Relaxed surfaces of Zn2SnS4 (I-4)

Miller indices refer to the conventional cell with roughly a = 5.4 Å, c = 10.5 Å. A slab's termination, or an adsorbate's site, needn't be the most stable one. Unless it was free, the lattice is the bulk crystal's, which may come from another functional.

A (112) slab (16 S, 4 Sn and 8 Zn atoms), relaxed in r2SCAN+rVV10 with the first 14 atoms held:
28
Lattice="6.5745 0 0 0 7.5506 0 0 0 24.4414" pbc="T T F"
S 1.106 1.843 10.231
S 4.526 3.852 10.363
S 1.017 5.708 10.357
S 4.474 7.473 10.437
Zn 2.239 0 11.12
Zn 5.526 1.888 11.12
Sn 2.239 3.775 11.12
S 5.512 5.618 13.322
S 5.424 1.933 13.448
S 2.358 0.077 13.454
S 2.306 3.698 13.528
Sn 0.071 0 14.211
Zn 0.071 3.775 14.211
Zn 3.358 5.663 14.211
S 6.327 4.66 6.782
S 6.393 6.799 6.789
S 3.644 2.007 6.953
S 3.207 5.663 7.082
Sn 4.349 0.035 7.99
Zn 4.426 3.871 7.994
Zn 1.309 5.549 8.175
S 0.176 4.022 16.49
S 3.298 5.853 16.514
S 0.117 0.096 16.636
Zn 4.387 0.241 16.788
Zn 1.22 2.108 16.858
S 3.365 2.087 17.443
Sn 4.685 4.279 17.979

A (001) slab (24 S, 6 Sn and 12 Zn atoms), relaxed in r2SCAN+rVV10 with the first 16 atoms held:
42
Lattice="7.5506 0 0 0 7.5506 0 0 0 30.4273" pbc="T T F"
Zn 5.663 1.888 12.522
Zn 1.888 5.663 12.522
S 0.077 1.843 13.776
S 3.698 1.933 13.776
S 3.852 5.618 13.776
S 7.473 5.708 13.776
Zn 0 0 15.214
Sn 3.775 0 15.214
Sn 0 3.775 15.214
Zn 3.775 3.775 15.214
S 5.708 0.077 16.652
S 5.618 3.698 16.652
S 1.933 3.852 16.652
S 1.843 7.473 16.652
Zn 1.888 1.888 17.905
Zn 5.663 5.663 17.905
Zn 5.663 5.663 8.202
S 3.753 1.741 8.325
S 0.022 2.035 8.325
S 3.549 5.607 8.42
S 0.227 5.719 8.42
Sn 0.086 0.243 9.826
Sn 3.689 3.532 9.826
Zn 3.787 0.06 9.856
Zn 7.539 3.716 9.856
S 5.637 3.864 11.243
S 5.689 7.462 11.243
S 1.978 0.092 11.314
S 1.798 3.683 11.314
S 0.092 5.574 19.113
S 3.683 5.752 19.113
S 3.864 1.912 19.184
S 7.462 1.863 19.184
Zn 3.714 0.011 20.571
Zn 0.061 3.764 20.571
Sn 3.532 3.861 20.601
Sn 0.243 7.465 20.601
S 5.608 4.002 22.006
S 5.718 7.324 22.006
S 1.742 3.798 22.103
S 2.034 7.528 22.103
Zn 5.663 1.888 22.225

A (103) slab (16 S, 4 Sn and 8 Zn atoms), relaxed in r2SCAN+rVV10 with the first 12 atoms held:
28
Lattice="5.3391 0 0 -2.6695 9.6493 0 0 0 25.5408" pbc="T T F"
Sn 2.67 3.789 10.519
S 1.248 5.68 10.981
Zn 2.67 7.506 11.264
S 1.312 9.384 11.511
Zn 0 1.573 12.008
S 4.091 3.502 12.444
S -1.312 7.025 13.096
Sn 0 9.007 13.497
S 1.248 1.249 13.959
Zn 2.67 3.075 14.242
S 1.312 4.953 14.489
Zn 2.67 6.791 14.986
S 1.15 6.376 7.033
S 4.326 0.653 7.148
Sn 2.299 8.191 7.877
S 3.96 4.117 8.467
Zn -0.199 2.164 8.588
Zn 0.013 5.926 9.013
S -1.255 7.942 9.425
S 1.413 1.753 10.086
S 1.456 8.761 15.375
S 4.042 2.591 16.027
Sn 0.011 4.585 16.561
S -1.394 6.532 16.896
Zn -0.24 8.534 16.954
Zn 2.296 2.32 17.611
S 1.433 0.387 18.111
S 1.393 4.245 18.402

A (217) slab (32 S, 8 Sn and 16 Zn atoms), relaxed in r2SCAN+rVV10 with the first 22 atoms held:
56
Lattice="10.0118 0 0 -1.4236 11.8534 0 0 0 25.1384" pbc="T T F"
Sn 4.364 4.131 10.564
S 6.565 5.085 10.794
S 1.38 0.785 11.019
Zn 2.94 7.568 11.211
Zn 7.946 3.359 11.534
S 5.132 8.344 11.46
S 0.107 4.203 11.57
Sn 1.516 11.004 11.857
S 5.142 0.104 12.087
S 8.545 7.658 12.312
Zn 1.516 2.587 12.504
S 3.708 3.363 12.753
Zn 5.099 10.232 12.827
S 7.271 11.076 12.863
Sn 0.093 6.023 13.15
S 2.294 6.977 13.379
S 7.121 2.677 13.604
Zn 8.681 9.46 13.796
S 0.861 10.236 14.046
Zn 3.675 5.251 14.12
S 5.848 6.095 14.156
Sn 8.681 1.043 14.443
S 7.5 4.163 7.074
S 0.924 2.289 7.433
S 5.239 7.084 7.703
Sn 8.791 2.684 8.243
S 4.481 10.888 8.257
S 8.795 7.397 8.417
Zn 6.935 5.87 8.559
S 8.024 9.338 8.839
S 4.434 2.284 8.982
Zn 2.246 1.739 9.128
Sn 5.53 8.944 9.083
S 2.751 5.696 9.839
Zn 5.829 0.588 9.865
S 8.066 1.472 10.183
S 1.577 9.233 10.241
Zn -0.478 8.282 10.379
S 0.853 2.028 14.76
S 4.226 9.459 14.857
Zn 2.439 0.412 15.073
Zn 7.198 4.533 15.102
S -0.608 5.293 15.349
Sn 5.838 7.856 15.823
S 8.02 8.905 15.963
Zn 4.337 11.371 15.972
S 4.233 1.108 16.214
S 2.782 4.717 16.192
Zn -0.332 7.32 16.405
S 7.948 0.174 16.655
Zn 7.177 2.139 17.112
Zn 2.913 6.813 17.193
S 6.574 4.142 17.355
S 1.264 8.192 17.555
Sn 4.067 3.346 17.798
S 5.023 7.335 17.948

A (110) slab (32 S, 8 Sn and 16 Zn atoms), relaxed in r2SCAN+rVV10:
56
Lattice="7.5506 0 0 0 10.7649 0 0 0 29.3812" pbc="T T F"
S 1.854 9.677 7.459
S 5.612 3.827 7.633
S 5.652 0.211 7.744
S 1.877 5.459 7.912
Zn 1.901 7.602 7.9
Sn 3.604 0.008 8.896
Zn 0.079 0.075 8.921
Zn 4.104 5.09 8.86
Sn 7.135 5.071 8.92
S 1.837 1.73 8.999
S 5.638 7.013 8.959
S 0.077 9.499 10.845
Zn 5.654 8.265 10.894
S 3.655 9.467 10.939
Zn 1.905 2.875 10.994
S 3.878 4.083 10.956
S 7.484 4.085 11.086
S 5.618 1.56 12.696
S 1.849 7.014 12.73
Sn 0.019 0.146 12.796
Zn 3.765 0.136 12.785
Sn 3.789 5.584 12.824
Zn 7.541 5.612 12.834
S 1.943 1.583 12.925
S 5.704 7.041 12.886
S 0.07 4.115 14.637
S 3.853 9.494 14.65
Zn 5.658 2.857 14.65
S 3.697 4.112 14.732
Zn 1.893 8.24 14.731
S 7.481 9.498 14.744
Zn 0.01 0.229 16.548
S 1.846 1.659 16.495
S 5.608 6.966 16.456
Sn 3.762 0.201 16.557
Zn 3.785 5.518 16.596
Sn 7.532 5.529 16.585
S 5.701 1.631 16.651
S 1.932 6.942 16.686
S 0.067 9.468 18.295
S 3.895 4.085 18.442
Zn 5.645 8.257 18.387
S 3.673 9.465 18.426
Zn 1.896 2.883 18.487
S 7.473 4.116 18.536
S 1.912 1.631 20.422
S 5.714 7.113 20.382
Sn 3.946 5.391 20.486
Zn 7.471 5.458 20.46
Sn 0.416 10.454 20.462
Zn 3.447 10.472 20.522
S 5.674 0.077 21.469
Zn 5.65 2.219 21.481
S 1.899 5.593 21.637
S 1.939 9.209 21.748
S 5.697 4.294 21.922

A (323) slab (32 S, 8 Sn and 16 Zn atoms), relaxed in r2SCAN+rVV10 with the first 21 atoms held:
56
Lattice="10.0118 0 0 -4.3637 11.1958 0 0 0 25.1728" pbc="T T F"
S -0.768 3.034 10.718
Sn 8.588 0.718 10.847
S 5.831 4.083 11.026
Zn 5.006 1.91 11.189
S 2.069 5.331 11.246
Zn 1.424 3.101 11.531
S -1.484 6.386 11.764
S 4.926 7.8 12.087
Sn 4.271 5.484 12.215
S 1.514 8.849 12.395
Zn 0.689 6.675 12.558
S -2.248 10.096 12.615
Zn -2.894 7.867 12.9
S 4.211 11.152 13.133
S 4.973 1.369 13.456
Sn -0.046 10.249 13.584
S 1.56 2.419 13.764
Zn 0.735 0.245 13.926
S 7.81 3.666 13.984
Zn 7.165 1.436 14.269
S 4.257 4.721 14.502
S 0.908 2.422 7.309
S 6.865 3.174 7.479
S 3.812 5.66 7.777
S 0.038 5.539 8.168
Zn -1.125 3.422 8.261
S 6.697 7.003 8.446
Sn 2.073 4.147 8.631
S 3.236 7.462 8.558
Zn 6.042 4.768 8.735
Zn 1.379 0.821 8.861
S -0.519 9.385 8.917
Sn -1.193 7.2 9.515
S 5.553 10.441 9.47
Zn 5.146 8.038 9.785
S 6.379 0.576 9.852
S 2.908 2.059 10.085
Zn 1.075 9.779 10.376
S 0.796 6.127 14.802
Sn 0 3.83 15.007
S -2.723 7.205 15.096
Zn 6.418 5.111 15.239
S 3.705 8.432 15.531
Zn 2.983 6.276 15.646
S 0.047 9.536 15.889
Zn 2.297 10.022 16.173
S -3.58 10.902 16.162
S 7.312 0.923 16.512
Zn -1.421 11.156 16.638
Sn 5.932 8.461 16.871
S 0.175 3.365 17.316
Zn 2.394 3.328 17.503
S 5.696 4.698 17.53
S 3.666 5.226 17.735
S 3.612 1.527 18.073
Sn 6.068 2.171 18.394

A (134) slab (32 S, 8 Sn and 16 Zn atoms), relaxed in r2SCAN+rVV10 with the first 21 atoms held:
56
Lattice="6.5745 0 0 2.2386 16.3175 0 0 0 25.2096" pbc="T T F"
Zn 2.239 2.342 10.828
S 3.46 4.336 10.836
Sn 6.645 10.501 10.828
S 7.778 12.626 10.919
S 6.578 2.672 11.431
Zn 5.526 0.595 11.543
S 4.358 10.716 11.557
S 3.372 0.973 12.349
Zn 6.645 7.007 12.258
S 1.292 9.001 12.266
Sn 4.477 15.165 12.258
S 4.41 7.337 12.861
Zn 3.358 5.26 12.973
S 2.19 15.381 12.988
Sn 6.645 3.513 13.688
Zn 4.477 11.671 13.688
S 5.699 13.666 13.696
S 1.204 5.638 13.779
S 2.242 12.001 14.291
S 4.358 3.728 14.418
Zn 7.764 9.924 14.404
S 5.53 3.163 7.062
S 2.201 5.05 7.08
S 7.682 12.835 7.334
Zn 1.141 3.152 7.59
S 2.859 11.801 7.838
Zn 2.202 9.724 8.377
Sn 4.561 1.646 8.523
S 6.478 9.676 8.502
S 2.161 1.397 8.631
Zn 5.584 7.719 9.15
Zn 6.782 13.833 9.232
Sn 2.252 5.789 9.31
S 3.336 7.977 9.282
S 7.931 16.052 9.326
S 4.551 14.313 9.916
S 6.527 5.963 10.127
Zn 3.381 12.324 10.133
S 1.388 1.919 14.85
Zn 6.494 0.077 15.176
Sn 4.613 7.991 15.187
S 5.592 10.218 15.203
S 4.346 0.5 15.735
S 2.227 8.318 15.832
Zn 5.649 14.718 15.89
Sn 2.181 13.021 16.592
S 3.419 15.099 16.608
Zn 4.711 4.504 16.7
S 5.587 6.631 16.797
Zn 1.311 2.877 16.882
Zn 2.814 9.937 17.153
S 6.51 13.111 17.235
S 3.008 3.665 17.996
S 6.091 3.188 18.082
Sn 4.306 1.383 18.229
S 3.328 11.669 18.238

A (134) slab (32 S, 8 Sn and 16 Zn atoms), relaxed in r2SCAN+rVV10 with the first 21 atoms held:
56
Lattice="6.5745 0 0 2.2386 16.3175 0 0 0 25.2096" pbc="T T F"
Zn 2.239 2.342 10.828
S 3.46 4.336 10.836
Sn 6.645 10.501 10.828
S 7.778 12.626 10.919
S 6.578 2.672 11.431
Zn 5.526 0.595 11.543
S 4.358 10.716 11.557
S 3.372 0.973 12.349
Zn 6.645 7.007 12.258
S 1.292 9.001 12.266
Sn 4.477 15.165 12.258
S 4.41 7.337 12.861
Zn 3.358 5.26 12.973
S 2.19 15.381 12.988
Sn 6.645 3.513 13.688
Zn 4.477 11.671 13.688
S 5.699 13.666 13.696
S 1.204 5.638 13.779
S 2.242 12.001 14.291
S 4.358 3.728 14.418
Zn 7.764 9.924 14.404
S 5.549 3.114 6.991
S 2.21 5.053 7.077
S 7.68 12.833 7.338
Zn 1.147 3.145 7.563
S 2.858 11.8 7.84
Zn 2.205 9.722 8.381
S 6.479 9.673 8.506
S 2.171 1.411 8.634
Sn 4.582 1.692 8.56
Zn 5.581 7.717 9.151
Zn 6.795 13.856 9.234
Sn 2.251 5.785 9.304
S 3.334 7.976 9.297
S 7.933 16.054 9.334
S 4.553 14.312 9.923
S 6.527 5.962 10.13
Zn 3.38 12.326 10.132
S 1.399 1.92 14.844
Zn 6.514 0.065 15.162
Sn 4.603 7.994 15.184
S 5.59 10.217 15.204
S 4.371 0.501 15.745
S 2.218 8.32 15.833
Zn 5.664 14.715 15.885
Sn 2.192 13.022 16.59
S 3.436 15.1 16.609
Zn 4.693 4.499 16.69
S 5.544 6.632 16.813
Zn 1.357 2.855 16.881
Zn 2.813 9.938 17.153
S 6.526 13.12 17.246
S 3.063 3.561 18.041
S 6.128 3.23 18.057
Sn 4.43 1.322 18.239
S 3.34 11.668 18.235

A (101) slab (12 S, 3 Sn and 6 Zn atoms), relaxed in r2SCAN+rVV10 with the first 9 atoms held:
21
Lattice="5.3391 0 0 -2.6695 6.0081 0 0 0 28.1499" pbc="T T F"
Zn 2.67 3.636 11.444
S 1.312 1.793 11.923
Zn 2.67 0.039 12.639
S -1.421 4.321 13.299
Sn 0 2.45 13.835
S 4.027 0.53 14.469
S 1.421 3.155 15.65
Zn 2.67 1.264 16.227
S -1.357 5.429 16.706
S 1.383 4.2 7.209
Zn 2.341 2.528 8.328
S 1.192 0.63 8.412
Sn -0.015 4.894 8.98
S -1.261 2.905 9.769
S 1.406 5.503 10.923
Zn -0.029 3.614 17.34
S 3.837 1.967 18.166
Sn -0.003 0.126 18.589
S 1.362 4.112 19.263
Zn -0.094 5.359 20.235
S 0.979 0.637 20.769

A (102) slab (24 S, 6 Sn and 12 Zn atoms), relaxed in r2SCAN+rVV10 with the first 14 atoms held:
42
Lattice="5.3391 0 0 0 15.1627 0 0 0 23.9641" pbc="T T F"
S 3.982 5.742 10.931
Sn 0 0.061 11.057
S 3.918 2.006 11.138
Zn 0 3.852 11.057
Zn 0 7.643 11.057
S 4.091 9.62 11.106
S 4.027 13.202 11.053
S 1.312 11.444 12.826
S 1.357 3.741 12.948
S 1.421 0.158 13.001
Sn 2.67 5.763 12.952
S 1.248 7.708 13.034
Zn 2.67 9.553 12.952
Zn 2.67 13.344 12.952
S 4.34 5.843 6.504
S 3.839 1.934 7.144
S 3.905 13.369 7.074
S 4.008 9.528 7.185
Sn 4.958 3.886 7.603
Zn 5.127 7.602 7.634
Zn 5.028 11.649 7.708
S 1.282 0.05 9.024
Zn 2.796 13.391 8.994
Zn 2.665 1.87 9.144
S 1.404 3.968 9.193
S 1.421 7.457 9.181
Sn 2.629 9.572 9.188
S 1.283 11.518 9.323
S 4.14 1.963 14.702
Zn 5.319 3.969 14.839
S 4.002 9.391 14.841
S 4.128 5.923 14.874
Sn 0.019 11.415 14.915
Zn 0.051 15.039 14.861
S 3.881 13.354 14.959
Sn 2.319 1.932 16.186
Zn 2.482 6.055 16.442
Zn 2.292 9.439 16.457
S 1.32 3.999 16.8
S 1.319 15.137 16.822
S 1.315 11.442 16.86
S 1.466 7.645 17.425

A (130) slab (56 S, 14 Sn and 28 Zn atoms), relaxed in r2SCAN+rVV10:
98
Lattice="10.7649 0 0 0 16.8837 0 0 0 26.1963" pbc="T T F"
S 1.228 8.098 6.089
S 9.919 14.81 7.32
Sn 5.312 0.442 7.449
S 6.85 12.884 7.666
S 0.558 13.294 7.654
S 6.54 2.694 7.903
S 1.281 4.437 7.967
Sn 0.382 8.709 8.035
S 3.847 10.441 8.458
S 9.677 1.638 8.613
S 9.374 10.206 8.626
Zn 10.663 16.516 8.576
S 3.397 1.537 8.76
Zn 8.109 14.402 8.788
Sn 5.298 12.165 9.238
Zn 4.851 3.21 9.276
Zn 2.336 5.876 9.254
S 6.699 7.569 9.523
Zn 10.594 12.161 9.478
S 6.745 16.208 9.49
Zn 7.579 1.474 9.615
Sn 0.181 3.35 9.746
Zn 5.1 9.233 9.81
S 1.479 7.81 10.017
S 1.457 15.811 10.015
Zn 8.185 9.27 10.37
S 3.984 13.807 10.409
S 4.012 4.939 10.517
S 9.349 5.032 10.588
S 9.092 13.448 10.709
Zn 2.634 0.794 10.757
S 1.38 11.142 11.029
S 6.582 10.889 11.056
Zn 5.486 15.379 11.252
Sn 5.57 6.565 11.391
Zn 10.667 6.778 11.405
S 6.723 2.574 11.534
Sn 10.624 15.055 11.639
S 1.443 2.564 11.665
S 4.114 8.423 12.045
Zn 2.695 12.772 12.053
S 9.314 8.469 12.23
S 9.289 0.057 12.393
Zn 8.158 4.178 12.376
S 4.006 16.782 12.385
S 1.499 5.908 12.932
Sn 0.062 10.271 12.851
S 6.806 14.383 12.902
Zn 5.422 10.22 12.973
Zn 0.04 1.598 13.223
Sn 5.445 1.547 13.345
S 6.881 5.91 13.264
S 1.424 14.319 13.294
Zn 2.775 7.641 13.821
S 3.906 11.761 13.804
S 9.389 11.92 13.811
S 3.931 3.35 13.967
Zn 8.078 15.93 14.143
S 9.497 3.396 14.151
S 6.825 9.255 14.531
Sn 5.242 13.647 14.558
S 1.341 9.245 14.662
Zn 5.284 5.041 14.792
Sn 0.188 5.253 14.805
Zn 0.103 13.323 14.944
S 1.2 0.929 15.14
S 6.763 0.676 15.167
Zn 8.017 11.025 15.439
S 3.71 15.255 15.487
S 3.967 6.786 15.608
S 9.394 6.879 15.679
Zn 2.802 2.548 15.826
S 9.367 14.895 15.787
S 6.861 4.008 16.18
S 6.839 12.891 16.182
Zn 10.482 2.585 16.386
Sn 5.563 8.469 16.45
Zn 2.197 10.344 16.581
S 1.316 4.25 16.673
S 1.362 12.494 16.706
Zn 5.212 16.542 16.718
Zn 7.718 5.943 16.942
Zn 10.233 8.609 16.92
Sn 10.68 16.537 16.958
S 8.78 10.281 17.436
Zn 2.727 14.3 17.409
S 3.991 1.613 17.57
S 4.295 10.18 17.583
Zn 5.281 12.187 17.62
S 9.23 1.378 17.738
Sn 5.764 3.11 18.161
S 6.664 7.381 18.23
S 1.158 9.125 18.294
S 5.94 15.408 18.542
S 1.468 15.818 18.53
Sn 10.694 11.377 18.747
S 4.537 13.892 18.876
S 6.611 3.721 20.107

A (130) slab (80 S, 20 Sn and 40 Zn atoms), relaxed in r2SCAN+rVV10:
140
Lattice="10.7649 0 0 0 16.8837 0 0 0 31.2614" pbc="T T F"
S 1.338 8.112 6.222
S 9.886 14.751 7.349
Sn 5.23 0.356 7.458
S 6.515 2.589 7.746
S 6.843 12.805 7.725
S 0.541 13.253 7.699
S 1.303 4.49 7.913
Sn 0.421 8.707 8.143
S 9.715 1.655 8.502
Zn 10.657 16.513 8.514
S 3.801 10.406 8.558
S 9.37 10.168 8.685
S 3.425 1.588 8.778
Zn 8.081 14.355 8.828
Zn 2.347 5.895 9.249
Zn 4.973 3.193 9.289
Sn 5.285 12.115 9.302
Zn 7.609 1.424 9.457
Zn 10.58 12.116 9.527
S 6.73 16.168 9.521
S 6.644 7.556 9.601
Sn 0.192 3.38 9.668
Zn 5.015 9.188 9.941
S 1.489 15.812 9.92
S 1.484 7.783 10.127
Zn 8.146 9.236 10.412
S 4.025 4.933 10.48
S 9.345 5.063 10.494
S 3.979 13.78 10.452
Zn 2.602 0.797 10.725
S 9.098 13.427 10.753
S 6.575 10.869 11.127
S 1.344 11.125 11.133
S 6.712 2.656 11.303
Zn 5.477 15.338 11.308
Sn 5.546 6.518 11.474
Zn 10.643 6.736 11.474
Sn 10.659 15.07 11.548
S 1.42 2.591 11.604
Zn 2.714 12.75 12.114
S 9.3 0.085 12.209
S 4.115 8.383 12.178
Zn 8.21 4.175 12.288
S 9.263 8.436 12.278
S 4 16.812 12.367
Sn 10.761 10.232 12.927
S 1.377 5.824 13.048
Zn 5.446 10.199 13.049
S 6.811 14.344 12.984
Sn 5.416 1.688 13.116
Zn 10.744 1.655 13.15
S 6.929 5.861 13.297
S 1.434 14.374 13.25
S 3.987 3.464 13.917
Zn 2.638 7.575 13.88
S 3.947 11.768 13.863
S 9.312 11.911 13.885
Zn 8.052 16.05 13.952
S 9.314 3.252 14.092
S 6.852 9.264 14.658
S 1.436 9.376 14.692
Sn 5.366 13.531 14.724
S 1.421 0.782 14.769
Zn 10.757 13.482 14.826
S 6.854 0.932 14.88
Sn 0.002 5.015 14.858
Zn 5.423 5.002 14.906
Zn 2.709 2.521 15.635
S 3.968 6.709 15.606
Zn 8.092 10.986 15.627
S 3.934 15.267 15.586
S 9.351 6.798 15.655
S 9.316 15.124 15.675
Zn 5.374 0.025 16.435
Zn 0.04 8.505 16.355
Sn 5.384 8.492 16.404
S 1.471 12.575 16.381
S 6.803 12.725 16.493
Sn 10.749 16.86 16.538
S 6.818 4.131 16.569
S 1.469 4.243 16.603
S 3.932 10.255 17.17
S 9.369 10.043 17.345
Zn 2.67 14.341 17.309
S 3.93 1.596 17.377
S 9.33 1.739 17.398
Zn 8.02 5.932 17.381
S 1.546 7.646 17.965
S 6.817 16.016 18.011
Sn 0.033 11.819 18.146
Zn 5.362 11.852 18.111
Zn 0.064 3.308 18.212
S 6.759 7.683 18.213
Sn 5.378 3.275 18.335
S 1.428 16.046 18.278
S 9.382 13.578 18.894
S 3.88 5.071 18.983
Zn 2.827 9.332 18.973
Zn 8.096 0.757 19.148
S 9.497 5.124 19.084
S 3.918 13.422 19.052
S 6.802 10.916 19.657
Sn 5.277 15.32 19.713
Zn 5.261 6.771 19.787
Sn 0.163 6.989 19.788
S 1.33 10.851 19.959
Zn 0.095 15.053 19.953
S 6.726 2.382 20.128
S 1.193 2.638 20.135
S 3.715 0.08 20.508
Zn 7.985 12.71 20.537
Zn 2.764 4.271 20.85
S 3.963 8.444 20.768
S 9.407 8.574 20.781
S 9.362 16.611 20.809
S 6.866 5.724 21.135
Zn 10.397 4.319 21.321
S 6.871 14.578 21.342
Sn 5.574 10.127 21.593
Zn 5.197 1.391 21.734
S 1.262 5.951 21.661
S 1.348 14.223 21.74
Zn 2.227 12.083 21.805
Sn 10.667 1.392 21.96
Zn 7.73 7.612 22.012
Zn 10.356 10.314 21.972
Zn 2.699 16.035 22.433
S 8.807 11.919 22.483
S 3.987 3.339 22.576
S 9.183 3.101 22.703
Zn 5.275 13.877 22.747
S 4.332 11.852 22.759
Sn 5.804 4.8 23.119
S 6.685 9.017 23.348
S 1.461 0.702 23.537
S 1.132 10.918 23.516
S 5.924 0.254 23.562
Sn 10.612 13.151 23.803
S 4.504 15.64 23.912
S 6.721 5.395 25.039
